Relaxed surfaces of Cu2CdGeTe4 (I-4)

Miller indices refer to the conventional cell with roughly a = 6.1 Å, c = 12.2 Å. A slab's termination, or an adsorbate's site, needn't be the most stable one. Unless it was free, the lattice is the bulk crystal's, which may come from another functional.

A (001) slab (6 Cd, 12 Cu, 6 Ge and 24 Te atoms), relaxed in r2SCAN+rVV10 with the first 28 atoms held:
48
Lattice="6.0904 0 0 0 12.1809 0 0 0 32.66" pbc="T T F"
Te 4.65 1.658 11.711
Te 1.44 4.433 11.711
Te 4.65 7.748 11.711
Te 1.44 10.523 11.711
Cd 3.045 0 13.283
Cu 0 3.045 13.283
Cd 3.045 6.09 13.283
Cu 0 9.136 13.283
Te 1.387 1.605 14.856
Te 4.703 4.485 14.856
Te 1.387 7.695 14.856
Te 4.703 10.576 14.856
Cu 0 0 16.33
Ge 3.045 3.045 16.33
Cu 0 6.09 16.33
Ge 3.045 9.136 16.33
Te 4.485 1.387 17.804
Te 1.605 4.703 17.804
Te 4.485 7.478 17.804
Te 1.605 10.793 17.804
Cu 3.045 0 19.377
Cd 0 3.045 19.377
Cu 3.045 6.09 19.377
Cd 0 9.136 19.377
Te 1.658 1.44 20.949
Te 4.433 4.65 20.949
Te 1.658 7.531 20.949
Te 4.433 10.741 20.949
Te 3.674 10.572 8.07
Te 4.548 4.569 8.634
Cd 5.769 9.023 8.555
Te 1.689 1.561 8.76
Te 1.658 7.247 8.752
Cu 3.867 0.388 9.543
Cu 2.968 9.072 10.117
Ge 0.106 0.085 10.156
Cu 3.133 3.152 10.181
Ge 5.994 5.933 10.207
Ge 6 0.06 22.483
Cu 3.072 2.969 22.518
Ge 0.045 6.038 22.514
Cu 2.954 9.198 22.568
Cu 0.397 8.408 23.082
Cd 3.391 5.362 23.904
Te 4.481 1.453 24.023
Te 1.02 4.056 23.96
Te 1.311 10.623 23.977
Te 4.387 7.863 24.31
